Relaxed structures from a DFT study of Nb on Ti's site in free-standing monolayer TiS3

They can include metastable forms and reference structures, such as a clean host or a free molecule. Learned potentials proposed many of the starting structures, and made any amorphous part.

A slab (NbS144Ti47, charge -1), relaxed in r2SCAN+rVV10:
192
Lattice="20.407 0 0 0 20.027 0 0 0 22" pbc="T T F"
S 3.402 1.482 8.143
S 17.004 1.482 8.145
S 0 3.513 8.148
S 3.407 3.518 8.148
S 17 3.517 8.148
S 0 16.497 8.146
S 3.407 16.493 8.145
S 17 16.493 8.145
S 0 18.533 8.149
S 3.403 18.528 8.144
S 17.004 18.529 8.145
S -0.002 1.478 8.15
S 6.8 1.475 8.156
S 10.203 1.475 8.156
S 13.606 1.475 8.156
S 6.805 3.511 8.155
S 10.204 3.51 8.158
S 13.603 3.51 8.154
S 0 6.482 8.16
S 3.399 6.483 8.158
S 6.801 6.482 8.157
S 10.203 6.481 8.156
S 13.606 6.482 8.157
S 17.007 6.483 8.159
S 0 8.518 8.155
S 3.4 8.518 8.157
S 6.801 8.517 8.156
S 10.203 8.517 8.156
S 13.605 8.517 8.156
S 17.007 8.518 8.156
S 0 11.491 8.155
S 3.4 11.49 8.155
S 6.802 11.491 8.155
S 10.204 11.492 8.155
S 13.606 11.491 8.155
S 17.007 11.491 8.156
S 0 13.527 8.159
S 3.4 13.526 8.157
S 6.801 13.527 8.155
S 10.204 13.527 8.155
S 13.606 13.527 8.156
S 17.007 13.526 8.157
S 6.805 16.499 8.153
S 10.204 16.5 8.157
S 13.602 16.499 8.154
S 6.801 18.534 8.154
S 10.204 18.535 8.155
S 13.607 18.535 8.155
Ti 1.709 2.499 9.642
Ti 18.697 2.498 9.643
Ti 1.71 17.511 9.64
Ti 18.698 17.511 9.641
Ti 5.105 2.494 9.657
Ti 8.503 2.491 9.66
Ti 11.903 2.491 9.66
Ti 15.302 2.494 9.658
Ti 1.7 7.5 9.661
Ti 5.102 7.5 9.66
Ti 8.503 7.499 9.659
Ti 11.904 7.499 9.659
Ti 15.305 7.5 9.66
Ti 18.707 7.5 9.661
Ti 1.701 12.509 9.659
Ti 5.102 12.509 9.658
Ti 8.503 12.51 9.658
Ti 11.904 12.51 9.658
Ti 15.305 12.509 9.659
Ti 18.707 12.508 9.659
Ti 5.105 17.515 9.655
Ti 8.504 17.518 9.659
Ti 11.903 17.519 9.66
Ti 15.302 17.516 9.656
S 8.502 10.004 10.55
S 11.904 10.004 10.55
S 5.099 15.013 10.548
S 8.502 15.012 10.55
S 11.905 15.012 10.55
S 15.307 15.013 10.55
S 1.722 20.021 10.513
S 5.103 20.019 10.548
S 15.304 20.018 10.549
S 18.686 20.017 10.514
S 1.696 4.995 10.553
S 5.1 4.996 10.551
S 8.502 4.997 10.551
S 11.905 4.997 10.551
S 15.307 4.997 10.551
S 18.711 4.994 10.553
S 1.699 10.005 10.553
S 5.101 10.004 10.551
S 15.306 10.004 10.551
S 18.708 10.005 10.553
S 1.696 15.016 10.55
S 18.711 15.014 10.551
S 8.504 20.018 10.554
S 11.903 20.018 10.554
S 0 2.481 11.422
S 3.393 2.493 11.422
S 6.797 2.495 11.425
S 10.203 2.496 11.426
S 13.609 2.495 11.425
S 17.013 2.493 11.422
S 0 7.501 11.428
S 3.4 7.5 11.426
S 6.802 7.501 11.425
S 10.203 7.501 11.424
S 13.605 7.501 11.425
S 17.006 7.5 11.426
S 0 12.509 11.427
S 3.401 12.509 11.424
S 6.802 12.509 11.424
S 10.204 12.508 11.423
S 13.606 12.508 11.424
S 17.007 12.509 11.425
S 0 17.528 11.42
S 3.394 17.518 11.419
S 6.798 17.514 11.424
S 10.204 17.514 11.426
S 13.609 17.515 11.424
S 17.014 17.517 11.42
Ti 0 5.009 12.325
Ti 3.403 4.998 12.317
Ti 6.803 4.995 12.317
Ti 10.203 4.995 12.317
Ti 13.604 4.995 12.317
Ti 17.004 4.998 12.317
Ti 0 10.005 12.319
Ti 3.402 10.004 12.317
Ti 6.803 10.005 12.316
Ti 10.203 10.005 12.315
Ti 13.604 10.005 12.316
Ti 17.005 10.005 12.317
Ti 0.001 15 12.322
Ti 3.403 15.012 12.314
Ti 6.803 15.015 12.315
Ti 10.204 15.015 12.316
Ti 13.604 15.014 12.316
Ti 17.005 15.011 12.315
Nb 0.001 20.017 12.292
Ti 3.405 20.021 12.315
Ti 6.797 20.019 12.317
Ti 10.203 20.018 12.32
Ti 13.609 20.018 12.318
Ti 17.002 20.017 12.316
S 5.095 1.008 13.828
S 8.501 1.008 13.824
S 11.908 1.007 13.825
S 15.313 1.008 13.825
S 18.695 1.01 13.848
S 1.697 3.979 13.814
S 5.098 3.977 13.819
S 8.502 3.978 13.82
S 11.905 3.977 13.82
S 15.308 3.978 13.819
S 18.707 3.982 13.816
S 1.706 6.014 13.832
S 5.104 6.013 13.821
S 8.503 6.013 13.82
S 11.905 6.013 13.821
S 15.305 6.013 13.821
S 18.703 6.017 13.83
S 1.701 8.985 13.819
S 5.102 8.987 13.82
S 8.503 8.987 13.819
S 11.904 8.987 13.818
S 15.305 8.987 13.819
S 18.706 8.988 13.822
S 1.701 11.021 13.823
S 5.102 11.022 13.819
S 8.503 11.023 13.818
S 11.904 11.023 13.818
S 15.305 11.023 13.819
S 18.706 11.023 13.82
S 1.705 13.991 13.824
S 5.103 13.996 13.819
S 8.502 13.996 13.819
S 11.904 13.996 13.819
S 15.305 13.996 13.82
S 18.704 13.994 13.829
S 1.698 16.026 13.816
S 5.099 16.032 13.817
S 8.502 16.032 13.818
S 11.906 16.031 13.819
S 15.309 16.032 13.816
S 18.71 16.029 13.813
S 1.713 18.999 13.847
S 5.094 19.001 13.822
S 8.498 19.001 13.824
S 11.906 19.001 13.824
S 15.311 19.001 13.826
S 1.71 1.006 13.857
S 18.698 19.002 13.854

A slab (NbS144Ti47, charge -1, net moment 2 μB), relaxed in r2SCAN+rVV10:
192
Lattice="20.407 0 0 0 20.027 0 0 0 22" pbc="T T F"
S 3.404 1.483 8.134
S 6.802 1.476 8.148
S 10.202 1.476 8.148
S 13.602 1.476 8.148
S 16.999 1.482 8.136
S 20.405 1.478 8.139
S 0.001 3.515 8.141
S 3.407 3.519 8.142
S 6.804 3.511 8.146
S 10.203 3.512 8.147
S 13.602 3.512 8.145
S 17 3.518 8.139
S 0 6.488 8.138
S 3.4 6.488 8.139
S 6.802 6.486 8.14
S 10.203 6.486 8.14
S 13.604 6.486 8.14
S 17.006 6.487 8.139
S 0 8.523 8.144
S 3.4 8.523 8.144
S 6.802 8.521 8.142
S 10.203 8.521 8.142
S 13.604 8.521 8.142
S 17.006 8.522 8.142
S 0.002 11.489 8.149
S 3.402 11.49 8.147
S 6.804 11.491 8.146
S 10.205 11.491 8.146
S 13.606 11.491 8.146
S 17.008 11.489 8.147
S 0.002 13.524 8.145
S 3.402 13.525 8.147
S 6.803 13.526 8.147
S 10.205 13.526 8.146
S 13.606 13.526 8.146
S 17.008 13.524 8.145
S 0 16.491 8.15
S 3.406 16.49 8.147
S 17.001 16.489 8.148
S 0.003 18.528 8.142
S 3.408 18.525 8.141
S 17.003 18.525 8.138
S 6.805 16.496 8.152
S 10.204 16.496 8.153
S 13.603 16.496 8.152
S 6.804 18.531 8.152
S 10.204 18.532 8.152
S 13.605 18.532 8.151
Ti 1.709 2.497 9.633
Ti 5.105 2.494 9.649
Ti 15.301 2.495 9.648
Ti 18.697 2.498 9.633
Ti 1.7 7.504 9.645
Ti 5.102 7.504 9.645
Ti 8.503 7.503 9.645
Ti 11.903 7.503 9.645
Ti 15.304 7.504 9.644
Ti 18.706 7.504 9.644
Ti 8.505 12.507 9.65
Ti 11.905 12.508 9.649
Ti 15.306 12.507 9.649
Ti 18.708 12.507 9.65
Ti 1.711 17.511 9.639
Ti 18.699 17.511 9.639
Ti 8.503 2.494 9.651
Ti 11.902 2.494 9.651
Ti 1.702 12.507 9.65
Ti 5.104 12.507 9.65
Ti 5.106 17.514 9.654
Ti 8.505 17.515 9.656
Ti 11.904 17.515 9.655
Ti 15.302 17.514 9.653
S 1.696 4.996 10.537
S 5.1 4.997 10.537
S 8.502 4.998 10.538
S 11.903 4.998 10.538
S 15.305 4.998 10.537
S 18.709 4.996 10.537
S 1.701 10.005 10.542
S 5.102 10.005 10.541
S 8.503 10.005 10.541
S 11.905 10.005 10.54
S 15.306 10.005 10.54
S 18.708 10.005 10.542
S 1.699 15.013 10.546
S 5.102 15.012 10.545
S 8.504 15.012 10.546
S 11.906 15.012 10.545
S 15.307 15.012 10.544
S 18.712 15.014 10.545
S 1.731 20.018 10.508
S 5.107 20.018 10.544
S 8.505 20.018 10.547
S 11.902 20.018 10.546
S 15.3 20.018 10.543
S 18.676 20.018 10.507
S -0.001 2.481 11.411
S 3.393 2.494 11.411
S 6.798 2.496 11.415
S 10.203 2.496 11.416
S 13.607 2.496 11.414
S 17.012 2.495 11.41
S 0 7.501 11.412
S 3.4 7.501 11.411
S 6.802 7.501 11.411
S 10.203 7.501 11.412
S 13.605 7.501 11.411
S 17.006 7.501 11.41
S 0.001 12.509 11.418
S 3.402 12.509 11.417
S 6.803 12.508 11.417
S 10.205 12.508 11.416
S 13.606 12.509 11.416
S 17.007 12.509 11.416
S 0.001 17.529 11.416
S 3.395 17.515 11.417
S 6.8 17.514 11.42
S 10.205 17.514 11.421
S 13.609 17.514 11.419
S 17.014 17.515 11.416
Ti -0.001 5.01 12.306
Ti 3.402 5 12.301
Ti 6.802 4.998 12.304
Ti 10.203 4.998 12.305
Ti 13.603 4.999 12.304
Ti 17.004 5.001 12.301
Ti 0.001 10.004 12.309
Ti 3.403 10.004 12.308
Ti 6.804 10.004 12.308
Ti 10.204 10.004 12.307
Ti 13.604 10.004 12.307
Ti 17.005 10.004 12.307
Ti 0.001 15 12.314
Ti 3.404 15.009 12.309
Ti 6.805 15.011 12.312
Ti 10.205 15.011 12.312
Ti 13.605 15.011 12.311
Ti 17.005 15.009 12.308
Nb 0 20.019 12.296
Ti 3.387 20.019 12.31
Ti 6.793 20.019 12.309
Ti 10.203 20.019 12.312
Ti 13.614 20.019 12.308
Ti 17.02 20.019 12.309
S 5.098 1.009 13.814
S 8.501 1.01 13.814
S 11.906 1.01 13.814
S 15.309 1.009 13.813
S 1.697 3.984 13.801
S 5.097 3.982 13.807
S 8.501 3.981 13.809
S 11.904 3.981 13.809
S 15.307 3.982 13.806
S 18.707 3.984 13.801
S 1.703 6.018 13.81
S 5.101 6.017 13.804
S 8.502 6.017 13.806
S 11.904 6.017 13.806
S 15.305 6.017 13.805
S 18.704 6.018 13.811
S 1.701 8.985 13.81
S 5.102 8.986 13.811
S 8.504 8.986 13.81
S 11.905 8.986 13.81
S 15.306 8.986 13.81
S 18.706 8.985 13.81
S 1.702 11.02 13.813
S 5.103 11.021 13.812
S 8.504 11.021 13.812
S 11.905 11.021 13.811
S 15.306 11.021 13.812
S 18.707 11.02 13.813
S 1.704 13.991 13.818
S 5.104 13.993 13.813
S 8.505 13.993 13.813
S 11.907 13.993 13.813
S 15.308 13.993 13.812
S 18.706 13.991 13.817
S 1.7 16.026 13.811
S 5.101 16.028 13.815
S 8.504 16.028 13.816
S 11.906 16.029 13.816
S 15.309 16.028 13.814
S 18.709 16.026 13.81
S 5.099 19.004 13.817
S 8.501 19.003 13.816
S 11.907 19.003 13.815
S 15.309 19.004 13.814
S 1.717 1.009 13.863
S 18.69 1.008 13.863
S 1.716 19.004 13.866
S 18.69 19.004 13.864

A slab (NbS144Ti47, charge -1), relaxed in HSE06:
192
Lattice="20.373 0 0 0 20.0266 0 0 0 22" pbc="T T F"
S 0 3.509 8.145
S 0 16.5 8.145
S 16.973 18.525 8.15
S 0 1.481 8.151
S 3.399 1.484 8.15
S 6.789 1.476 8.168
S 10.187 1.476 8.169
S 13.584 1.476 8.168
S 16.974 1.484 8.15
S 3.402 3.511 8.152
S 6.794 3.502 8.165
S 10.187 3.502 8.17
S 13.579 3.502 8.166
S 16.971 3.511 8.152
S 0 6.487 8.162
S 3.394 6.487 8.162
S 6.79 6.485 8.163
S 10.187 6.485 8.163
S 13.583 6.485 8.163
S 16.979 6.487 8.162
S 0 8.514 8.16
S 3.395 8.513 8.161
S 6.791 8.511 8.162
S 10.187 8.511 8.163
S 13.582 8.512 8.162
S 16.978 8.513 8.161
S 0 11.495 8.161
S 3.395 11.496 8.161
S 6.791 11.497 8.162
S 10.187 11.498 8.163
S 13.582 11.497 8.162
S 16.978 11.496 8.161
S 0 13.522 8.162
S 3.395 13.522 8.162
S 6.79 13.524 8.163
S 10.187 13.524 8.163
S 13.583 13.524 8.163
S 16.979 13.522 8.162
S 3.402 16.498 8.152
S 6.794 16.507 8.166
S 10.187 16.507 8.17
S 13.579 16.507 8.166
S 16.971 16.498 8.152
S 0 18.528 8.15
S 3.4 18.525 8.15
S 6.789 18.532 8.168
S 10.187 18.533 8.169
S 13.584 18.533 8.168
Ti 1.702 2.494 9.63
Ti 18.671 2.494 9.629
Ti 1.697 7.499 9.65
Ti 18.676 7.5 9.65
Ti 1.697 12.509 9.65
Ti 18.676 12.509 9.65
Ti 1.702 17.515 9.63
Ti 18.671 17.515 9.629
Ti 5.089 2.489 9.652
Ti 8.487 2.487 9.658
Ti 11.886 2.487 9.658
Ti 15.284 2.489 9.652
Ti 5.093 7.499 9.65
Ti 8.488 7.498 9.652
Ti 11.885 7.498 9.652
Ti 15.28 7.499 9.651
Ti 5.093 12.51 9.651
Ti 8.488 12.511 9.652
Ti 11.885 12.511 9.652
Ti 15.28 12.51 9.651
Ti 5.089 17.52 9.652
Ti 8.487 17.522 9.658
Ti 11.886 17.522 9.658
Ti 15.284 17.52 9.652
S 1.693 5 10.539
S 5.091 4.999 10.542
S 8.488 4.998 10.545
S 11.885 4.998 10.545
S 15.282 4.999 10.542
S 18.68 5 10.539
S 1.697 10.005 10.543
S 5.093 10.004 10.542
S 8.489 10.004 10.542
S 11.885 10.004 10.542
S 15.281 10.005 10.542
S 18.676 10.004 10.542
S 1.693 15.009 10.539
S 5.091 15.01 10.542
S 8.488 15.011 10.545
S 11.885 15.011 10.545
S 15.282 15.01 10.542
S 18.68 15.009 10.539
S 1.724 20.018 10.5
S 15.283 20.018 10.55
S 18.649 20.018 10.5
S 5.09 20.018 10.55
S 8.489 20.018 10.557
S 11.885 20.018 10.557
S 0 2.483 11.4
S 3.379 2.499 11.401
S 6.782 2.498 11.408
S 10.187 2.497 11.41
S 13.591 2.498 11.408
S 16.995 2.499 11.401
S 0 7.503 11.406
S 3.394 7.502 11.404
S 6.79 7.502 11.405
S 10.187 7.502 11.405
S 13.583 7.502 11.405
S 16.979 7.502 11.404
S 0 12.506 11.406
S 3.394 12.507 11.404
S 6.79 12.507 11.405
S 10.187 12.507 11.405
S 13.583 12.507 11.405
S 16.979 12.507 11.404
S 0 17.526 11.4
S 3.379 17.51 11.401
S 6.782 17.511 11.408
S 10.187 17.511 11.41
S 13.591 17.511 11.408
S 16.995 17.51 11.401
Ti 0 5.006 12.299
Ti 3.393 4.995 12.294
Ti 6.788 4.992 12.298
Ti 10.187 4.992 12.3
Ti 13.585 4.992 12.298
Ti 16.98 4.995 12.294
Ti 0 10.005 12.297
Ti 3.395 10.005 12.296
Ti 6.791 10.004 12.296
Ti 10.187 10.004 12.296
Ti 13.582 10.004 12.296
Ti 16.978 10.004 12.296
Ti 0 15.003 12.299
Ti 3.393 15.014 12.294
Ti 6.788 15.017 12.298
Ti 10.187 15.017 12.3
Ti 13.585 15.017 12.298
Ti 16.98 15.014 12.294
Nb -0.001 20.018 12.289
Ti 3.35 20.018 12.305
Ti 6.764 20.018 12.305
Ti 10.186 20.018 12.31
Ti 13.609 20.018 12.305
Ti 17.025 20.018 12.305
S 5.078 1.002 13.796
S 8.482 1.003 13.795
S 11.891 1.003 13.795
S 15.295 1.002 13.796
S 1.694 3.983 13.776
S 5.087 3.98 13.782
S 8.487 3.981 13.787
S 11.887 3.981 13.787
S 15.286 3.98 13.782
S 18.68 3.984 13.777
S 1.699 6.009 13.792
S 5.091 6.006 13.785
S 8.488 6.007 13.786
S 11.885 6.007 13.786
S 15.282 6.006 13.785
S 18.673 6.01 13.791
S 1.698 8.991 13.784
S 5.093 8.991 13.784
S 8.488 8.991 13.784
S 11.885 8.991 13.784
S 15.281 8.991 13.784
S 18.675 8.992 13.785
S 1.698 11.017 13.785
S 5.093 11.018 13.784
S 8.488 11.018 13.784
S 11.885 11.018 13.784
S 15.28 11.018 13.784
S 18.675 11.018 13.784
S 1.7 13.999 13.791
S 5.091 14.003 13.785
S 8.488 14.002 13.786
S 11.885 14.002 13.786
S 15.282 14.002 13.785
S 18.674 14 13.792
S 1.693 16.025 13.777
S 5.087 16.029 13.782
S 8.487 16.028 13.787
S 11.887 16.028 13.787
S 15.286 16.029 13.782
S 18.679 16.026 13.776
S 5.078 19.007 13.796
S 8.482 19.006 13.795
S 11.891 19.006 13.795
S 15.295 19.007 13.795
S 1.704 1.001 13.854
S 18.667 1.002 13.854
S 1.705 19.007 13.853
S 18.668 19.008 13.855

A slab (NbS144Ti47, charge -2, net moment 1 μB), relaxed in r2SCAN+rVV10:
192
Lattice="20.407 0 0 0 20.027 0 0 0 22" pbc="T T F"
S 3.406 1.482 8.133
S 20.403 1.475 8.142
S 3.404 3.519 8.143
S 20.4 3.512 8.148
S 3.407 16.495 8.147
S 0.006 18.531 8.145
S 3.403 18.531 8.149
S 6.805 1.475 8.16
S 10.201 1.477 8.166
S 13.6 1.478 8.165
S 16.997 1.479 8.153
S 6.804 3.513 8.158
S 10.201 3.513 8.166
S 13.6 3.514 8.166
S 16.998 3.517 8.162
S 0.003 6.48 8.159
S 3.397 6.482 8.156
S 6.797 6.478 8.168
S 10.202 6.483 8.168
S 13.608 6.482 8.17
S 17.011 6.48 8.169
S -0.002 8.516 8.153
S 3.4 8.518 8.155
S 6.801 8.516 8.165
S 10.202 8.519 8.17
S 13.606 8.518 8.17
S 17.006 8.517 8.169
S 0.005 11.488 8.166
S 3.402 11.491 8.162
S 6.803 11.49 8.169
S 10.206 11.49 8.169
S 13.611 11.49 8.169
S 17.014 11.492 8.168
S 0.005 13.524 8.161
S 3.402 13.527 8.166
S 6.801 13.527 8.17
S 10.205 13.526 8.17
S 13.61 13.526 8.17
S 17.013 13.529 8.173
S 0.001 16.496 8.159
S 6.806 16.501 8.163
S 10.204 16.497 8.167
S 13.606 16.497 8.166
S 17.006 16.5 8.158
S 6.798 18.538 8.166
S 10.201 18.533 8.165
S 13.605 18.533 8.164
S 17.007 18.538 8.16
Ti 1.709 2.5 9.642
Ti 5.097 2.496 9.656
Ti 8.495 2.495 9.67
Ti 11.899 2.496 9.671
Ti 15.303 2.496 9.669
Ti 18.704 2.495 9.652
Ti 1.7 7.5 9.67
Ti 5.086 7.499 9.669
Ti 8.493 7.498 9.672
Ti 11.904 7.499 9.673
Ti 15.314 7.498 9.674
Ti 18.722 7.499 9.671
Ti 1.704 12.508 9.676
Ti 5.093 12.507 9.675
Ti 8.498 12.508 9.674
Ti 11.907 12.508 9.673
Ti 15.316 12.508 9.674
Ti 18.722 12.509 9.676
Ti 1.713 17.51 9.66
Ti 5.093 17.515 9.667
Ti 8.496 17.518 9.671
Ti 11.902 17.516 9.67
Ti 15.309 17.516 9.668
Ti 18.714 17.516 9.658
S 1.72 0.009 10.53
S 1.695 4.974 10.557
S 5.08 4.994 10.576
S 8.5 4.997 10.564
S 11.902 4.998 10.566
S 15.305 4.996 10.566
S 18.726 4.988 10.582
S 1.702 9.999 10.555
S 5.096 10.002 10.565
S 8.502 10.004 10.564
S 11.906 10.005 10.565
S 15.31 10.004 10.565
S 18.716 10.002 10.567
S 1.7 15.022 10.557
S 5.096 15.015 10.566
S 8.503 15.012 10.564
S 11.906 15.011 10.564
S 15.31 15.013 10.563
S 18.72 15.02 10.569
S 5.076 20.022 10.578
S 8.5 20.019 10.562
S 11.903 20.018 10.562
S 15.304 20.018 10.558
S 18.716 20.019 10.564
S 3.408 2.493 11.405
S 6.793 2.494 11.428
S 10.199 2.494 11.433
S 13.604 2.493 11.433
S 17.009 2.489 11.427
S 20.398 2.482 11.408
S 0.003 7.498 11.424
S 3.398 7.498 11.422
S 6.795 7.499 11.432
S 10.201 7.501 11.434
S 13.607 7.501 11.435
S 17.014 7.497 11.434
S 0.007 12.51 11.436
S 3.4 12.508 11.434
S 6.799 12.508 11.436
S 10.205 12.508 11.435
S 13.61 12.508 11.435
S 17.016 12.51 11.436
S 0.004 17.534 11.421
S 3.4 17.516 11.421
S 6.797 17.518 11.433
S 10.203 17.515 11.434
S 13.607 17.516 11.433
S 17.012 17.52 11.429
Ti 6.77 4.992 12.321
Ti 10.192 4.998 12.325
Ti 13.609 4.999 12.326
Ti 17.034 4.994 12.323
Ti 0.03 9.982 12.346
Ti 3.376 9.982 12.345
Ti 6.788 10 12.325
Ti 10.2 10.004 12.326
Ti 13.611 10.004 12.326
Ti 17.024 10 12.325
Ti 3.378 15.03 12.348
Ti 6.789 15.016 12.325
Ti 10.2 15.012 12.326
Ti 13.61 15.012 12.325
Ti 17.023 15.014 12.324
Ti 6.776 20.024 12.32
Ti 10.193 20.018 12.325
Ti 13.602 20.018 12.324
Ti 17.009 20.022 12.312
Nb 0.094 0.027 12.395
Ti 3.35 0.039 12.409
Ti 0.071 4.958 12.405
Ti 3.332 4.952 12.395
Ti 0.033 15.025 12.354
S 1.702 6.136 13.729
S 1.722 18.818 13.719
S 8.499 1.011 13.826
S 11.903 1.009 13.829
S 15.308 1.011 13.826
S 1.717 1.366 13.762
S 1.697 3.69 13.779
S 8.497 3.979 13.826
S 11.901 3.98 13.828
S 15.306 3.978 13.826
S 5.086 6.001 13.835
S 8.49 6.013 13.826
S 11.901 6.015 13.831
S 15.314 6.013 13.829
S 18.718 6.003 13.841
S 1.703 8.912 13.822
S 5.106 8.977 13.838
S 8.504 8.985 13.829
S 11.906 8.986 13.829
S 15.308 8.984 13.829
S 18.706 8.979 13.839
S 1.704 11.036 13.808
S 5.096 11.013 13.83
S 8.499 11.02 13.828
S 11.907 11.022 13.83
S 15.314 11.02 13.829
S 18.717 11.015 13.83
S 1.706 13.96 13.801
S 5.098 14.002 13.833
S 8.5 13.996 13.829
S 11.906 13.994 13.83
S 15.312 13.995 13.829
S 18.715 14.003 13.839
S 5.106 16.038 13.837
S 8.504 16.032 13.829
S 11.907 16.03 13.829
S 15.31 16.031 13.828
S 18.709 16.039 13.834
S 1.703 16.092 13.831
S 5.091 19.014 13.841
S 8.491 19.003 13.828
S 11.903 19.001 13.83
S 15.312 19.002 13.826
S 5.115 1.021 13.861
S 18.686 1.02 13.867
S 5.108 3.968 13.853
S 18.694 3.971 13.858
S 18.701 19.011 13.853

A slab (NbS144Ti47, charge -2, net moment 1 μB), relaxed in r2SCAN+rVV10:
192
Lattice="20.407 0 0 0 20.027 0 0 0 22" pbc="T T F"
S 3.404 1.482 8.132
S 6.801 1.475 8.146
S 10.202 1.475 8.147
S 13.603 1.476 8.146
S 17 1.481 8.135
S 20.405 1.478 8.137
S 0.001 3.516 8.137
S 3.407 3.519 8.139
S 6.804 3.512 8.145
S 10.203 3.512 8.147
S 13.602 3.512 8.144
S 17.001 3.518 8.138
S 0 6.488 8.141
S 3.401 6.488 8.141
S 6.802 6.486 8.143
S 10.204 6.486 8.143
S 13.605 6.486 8.143
S 17.007 6.488 8.142
S 0.001 8.524 8.147
S 3.401 8.524 8.147
S 6.803 8.522 8.146
S 10.204 8.522 8.146
S 13.605 8.522 8.146
S 17.007 8.524 8.147
S 0.003 13.525 8.15
S 10.206 13.526 8.15
S 13.608 13.526 8.15
S 17.009 13.525 8.149
S 0 16.49 8.147
S 3.407 16.489 8.146
S 17.002 16.488 8.147
S 0.003 18.528 8.141
S 3.407 18.525 8.14
S 17.004 18.525 8.137
S 0.002 11.489 8.152
S 3.403 11.489 8.151
S 6.804 11.49 8.151
S 10.206 11.49 8.15
S 13.607 11.49 8.15
S 17.009 11.489 8.152
S 3.403 13.525 8.151
S 6.804 13.526 8.15
S 6.805 16.495 8.153
S 10.204 16.495 8.154
S 13.604 16.495 8.152
S 6.803 18.531 8.151
S 10.205 18.532 8.151
S 13.606 18.531 8.15
Ti 1.708 2.497 9.634
Ti 18.698 2.498 9.634
Ti 1.71 17.51 9.641
Ti 18.7 17.511 9.64
Ti 5.103 2.494 9.65
Ti 8.503 2.493 9.653
Ti 11.903 2.494 9.653
Ti 15.302 2.495 9.65
Ti 1.701 7.504 9.65
Ti 5.103 7.504 9.65
Ti 8.504 7.503 9.651
Ti 11.904 7.503 9.651
Ti 15.305 7.504 9.65
Ti 18.707 7.504 9.65
Ti 1.702 12.507 9.657
Ti 5.104 12.507 9.657
Ti 8.505 12.508 9.656
Ti 11.906 12.508 9.656
Ti 15.307 12.507 9.656
Ti 18.709 12.507 9.657
Ti 5.105 17.514 9.657
Ti 8.504 17.515 9.659
Ti 11.905 17.515 9.658
Ti 15.304 17.515 9.656
S 1.697 4.997 10.539
S 5.1 4.998 10.539
S 8.502 4.998 10.541
S 11.904 4.998 10.541
S 15.306 4.998 10.54
S 18.71 4.997 10.539
S 1.701 10.005 10.549
S 5.103 10.005 10.547
S 8.504 10.005 10.547
S 11.906 10.005 10.547
S 15.307 10.005 10.547
S 18.709 10.005 10.548
S 1.699 15.013 10.55
S 5.102 15.012 10.549
S 8.504 15.012 10.55
S 11.906 15.012 10.549
S 15.308 15.012 10.548
S 18.712 15.013 10.549
S 1.73 20.018 10.507
S 5.106 20.018 10.545
S 8.505 20.018 10.548
S 11.902 20.018 10.548
S 15.302 20.018 10.545
S 18.678 20.018 10.507
S 0 2.482 11.412
S 3.392 2.494 11.411
S 6.798 2.496 11.415
S 10.203 2.496 11.417
S 13.607 2.496 11.415
S 17.014 2.495 11.411
S 0.001 7.501 11.417
S 3.401 7.501 11.416
S 6.802 7.501 11.416
S 10.204 7.501 11.416
S 13.606 7.501 11.416
S 17.007 7.501 11.416
S 0.002 12.508 11.425
S 3.403 12.508 11.423
S 6.804 12.508 11.422
S 10.206 12.508 11.422
S 13.607 12.509 11.422
S 17.008 12.509 11.422
S 0.001 17.528 11.419
S 3.394 17.515 11.419
S 6.8 17.514 11.422
S 10.205 17.514 11.423
S 13.609 17.514 11.421
S 17.016 17.516 11.418
Ti 0 5.01 12.308
Ti 3.402 5 12.303
Ti 6.802 4.997 12.306
Ti 10.203 4.997 12.307
Ti 13.604 4.997 12.306
Ti 17.005 5 12.303
Ti 0.001 10.004 12.315
Ti 3.404 10.004 12.313
Ti 6.804 10.004 12.313
Ti 10.205 10.004 12.312
Ti 13.606 10.004 12.312
Ti 17.006 10.004 12.313
Ti 0.002 15 12.318
Ti 3.404 15.01 12.313
Ti 6.805 15.012 12.315
Ti 10.206 15.012 12.315
Ti 13.606 15.012 12.314
Ti 17.007 15.01 12.312
Nb 0.001 20.019 12.297
Ti 3.384 20.019 12.31
Ti 6.791 20.019 12.309
Ti 10.203 20.019 12.312
Ti 13.615 20.019 12.308
Ti 17.023 20.019 12.309
S 5.097 1.01 13.817
S 8.5 1.011 13.816
S 11.906 1.011 13.816
S 15.31 1.01 13.816
S 1.697 3.981 13.804
S 5.097 3.979 13.811
S 8.501 3.979 13.813
S 11.905 3.979 13.813
S 15.309 3.979 13.81
S 18.709 3.982 13.804
S 1.703 6.017 13.817
S 5.101 6.016 13.81
S 8.502 6.016 13.811
S 11.904 6.016 13.811
S 15.305 6.016 13.81
S 18.704 6.017 13.817
S 1.702 8.984 13.818
S 5.103 8.985 13.818
S 8.505 8.985 13.818
S 11.906 8.985 13.818
S 15.307 8.985 13.817
S 18.707 8.984 13.818
S 1.703 11.02 13.822
S 5.104 11.021 13.82
S 8.505 11.021 13.82
S 11.906 11.021 13.82
S 15.307 11.021 13.82
S 18.708 11.021 13.821
S 1.705 13.992 13.826
S 5.105 13.994 13.82
S 8.505 13.994 13.819
S 11.907 13.994 13.819
S 15.308 13.994 13.818
S 18.706 13.992 13.825
S 1.7 16.027 13.816
S 5.101 16.03 13.82
S 8.504 16.03 13.821
S 11.907 16.031 13.821
S 15.31 16.03 13.82
S 18.711 16.028 13.815
S 5.097 19.004 13.819
S 8.5 19.003 13.818
S 11.907 19.003 13.818
S 15.31 19.003 13.817
S 1.716 1.01 13.867
S 18.691 1.01 13.865
S 1.716 19.004 13.868
S 18.691 19.004 13.867
